Relaxed structures from a DFT study of La on Si's site paired with one Si vacancy in LaSi2 (I41/amd)

They can include metastable forms and reference structures, such as a clean host or a free molecule. Learned potentials proposed many of the starting structures, and made any amorphous part.

A periodic cell (La33Si62), relaxed in r2SCAN:
95
Lattice="8.7528 -8.7528 0 -8.7528 -8.7528 0 0 0 -13.6957" pbc="T T T"
La 2.226 -10.959 -13.685
La -6.575 -6.577 -13.671
La -2.188 -6.634 -13.68
La 2.199 -6.577 -13.671
La 6.565 -6.568 -13.68
La 2.15 -2.206 -13.685
La -2.188 -11.044 -13.457
Si 0.015 -13.143 -12.507
Si -4.412 -8.764 -12.474
Si 0.036 -8.764 -12.474
Si 4.385 -8.753 -12.521
Si 8.745 -8.753 -12.521
Si -4.368 -4.394 -12.534
Si -0.008 -4.394 -12.534
Si 4.362 -4.39 -12.508
Si 4.394 -10.947 -11.455
Si -4.383 -6.57 -11.453
Si 0.006 -6.57 -11.453
Si -0.018 -2.195 -11.455
Si -0.002 -15.322 -11.423
Si -4.449 -10.945 -11.416
Si 0.073 -10.945 -11.416
Si 4.379 -6.569 -11.424
La 2.197 -13.124 -10.277
La -2.188 -8.767 -10.276
La -6.592 -8.746 -10.252
La 2.216 -8.746 -10.252
La 6.565 -8.746 -10.272
La -2.188 -4.357 -10.314
La 2.18 -4.371 -10.277
La -2.188 -13.131 -10.249
Si -0.013 -15.304 -9.088
Si -4.3 -10.955 -9.086
Si -0.076 -10.955 -9.086
Si 4.365 -10.931 -9.122
Si 4.39 -6.552 -9.088
Si -4.401 -6.548 -9.131
Si 0.026 -6.548 -9.132
Si 0.012 -2.178 -9.122
Si -6.535 -10.94 -8.056
Si 2.159 -10.94 -8.056
Si -2.188 -6.527 -8.136
Si -2.188 -15.304 -7.977
Si 2.168 -15.295 -8.021
Si 6.565 -10.935 -8.036
Si 2.209 -6.542 -8.021
Si -2.188 -10.93 -7.92
La 4.375 -13.105 -6.89
La -4.397 -8.716 -6.91
La 0.021 -8.715 -6.91
La 4.395 -8.746 -6.853
La 8.734 -8.747 -6.853
La 0.002 -4.353 -6.89
La 0.005 -13.134 -6.831
La 4.372 -4.381 -6.831
Si -2.188 -6.46 -5.83
Si 2.212 -10.945 -5.727
Si -6.567 -6.575 -5.691
Si 2.191 -6.575 -5.691
Si -2.188 -2.194 -5.7
Si 2.164 -2.192 -5.727
Si -2.188 -15.202 -5.641
Si -2.188 -8.509 -4.86
Si 2.26 -13.166 -4.596
Si -6.597 -8.751 -4.608
Si 2.221 -8.751 -4.608
Si 6.565 -8.702 -4.601
Si -2.188 -4.367 -4.616
Si 2.117 -4.414 -4.596
Si -2.188 -12.865 -4.541
La -4.387 -6.589 -3.46
La 0.011 -6.589 -3.46
La -0.003 -15.291 -3.41
La -4.718 -11.067 -3.421
La 0.342 -11.067 -3.421
La 4.406 -10.953 -3.435
La 4.38 -6.538 -3.41
La -0.03 -2.2 -3.435
La -2.188 -9.757 -2.482
Si -6.611 -8.751 -2.266
Si 2.235 -8.751 -2.266
Si 6.565 -8.738 -2.268
Si -2.188 -4.478 -2.275
Si 2.248 -13.183 -2.247
Si -2.188 -13.048 -2.208
Si 2.129 -4.431 -2.247
Si -0.002 -17.502 -1.159
Si 4.378 -8.749 -1.159
Si -4.346 -4.4 -1.168
Si -0.03 -4.4 -1.168
Si 0.026 -13.144 -1.148
Si -4.452 -8.71 -1.118
Si 0.076 -8.711 -1.118
Si 4.352 -4.391 -1.148
La -2.188 -2.196 -0.022

A periodic cell (La33Si62), relaxed in r2SCAN:
95
Lattice="8.7528 -8.7528 0 -8.7528 -8.7528 0 0 0 -13.6957" pbc="T T T"
La 2.171 -15.323 -13.678
La -6.543 -10.941 -13.678
La -2.189 -10.919 -13.692
La 2.166 -10.941 -13.678
La 2.205 -6.57 -13.678
La -2.189 -2.208 -13.691
Si -4.36 -13.118 -12.509
Si -0.017 -13.118 -12.509
Si 4.386 -8.76 -12.521
Si 8.742 -8.76 -12.521
Si -4.398 -8.749 -12.523
Si 0.02 -8.749 -12.523
Si -4.381 -4.387 -12.533
Si 0.004 -4.387 -12.533
Si 4.369 -10.949 -11.455
Si -4.374 -6.575 -11.458
Si -0.003 -6.575 -11.458
Si 0.007 -2.196 -11.455
Si -0.016 -15.316 -11.44
Si -4.361 -10.919 -11.436
Si -0.016 -10.919 -11.435
Si 4.392 -6.563 -11.441
La 2.188 -13.125 -10.29
La -6.575 -8.751 -10.278
La 2.198 -8.751 -10.278
La 6.564 -8.756 -10.27
La -2.189 -8.749 -10.27
La -2.189 -4.37 -10.304
La 2.187 -4.372 -10.291
La -2.189 -13.118 -10.229
Si -0.028 -15.359 -9.104
Si 4.377 -10.963 -9.127
Si -4.347 -10.89 -9.098
Si -0.031 -10.89 -9.097
Si 4.403 -6.607 -9.104
Si -4.38 -6.543 -9.129
Si 0.003 -6.543 -9.129
Si -0.001 -2.21 -9.127
Si -2.189 -6.541 -8.074
Si -2.189 -2.188 -8.063
Si -6.577 -10.899 -8.038
Si 2.199 -10.9 -8.037
Si -6.555 -6.597 -8.038
Si 2.178 -6.597 -8.038
Si -2.189 -15.235 -7.928
Si -2.189 -10.995 -7.905
La 0.352 -13.132 -7.025
La 4.022 -4.38 -7.027
La 4.346 -13.127 -6.866
La 4.344 -8.818 -6.867
La -4.41 -8.676 -6.862
La 0.033 -8.675 -6.862
La 0.03 -4.375 -6.866
La 0.031 -0.066 -6.867
Si 2.202 -10.928 -5.687
Si -6.566 -6.571 -5.69
Si 2.189 -6.571 -5.69
Si -2.188 -6.498 -5.747
Si -2.188 -2.33 -5.741
Si 2.174 -2.176 -5.688
Si -2.188 -10.313 -5.593
Si 6.565 -7.079 -5.647
La -2.191 -13.072 -5.417
Si 2.157 -13.123 -4.584
Si -6.577 -8.749 -4.581
Si 2.2 -8.749 -4.581
Si 2.219 -4.37 -4.585
Si 6.564 -9.06 -4.5
Si -2.188 -4.404 -4.549
Si -2.189 -8.409 -4.336
La 0.002 -15.388 -3.395
La 4.339 -10.993 -3.402
La -4.422 -10.87 -3.414
La 0.045 -10.871 -3.414
La 4.373 -6.636 -3.395
La -4.445 -6.503 -3.419
La 0.068 -6.503 -3.419
La 0.037 -2.241 -3.402
Si -2.188 -13.07 -2.386
Si 2.095 -13.135 -2.236
Si -6.505 -8.755 -2.24
Si 2.128 -8.755 -2.24
Si 6.564 -8.777 -2.195
Si -2.188 -4.422 -2.217
Si 2.281 -4.382 -2.236
Si -4.284 -13.125 -1.156
Si -0.092 -13.125 -1.156
Si 4.327 -13.135 -1.161
Si -8.707 -8.787 -1.15
Si 4.33 -8.787 -1.15
Si -4.289 -8.73 -1.159
Si -0.088 -8.731 -1.159
Si 0.049 -4.383 -1.161
La -2.189 -6.592 -0.007
La 6.564 -6.564 0
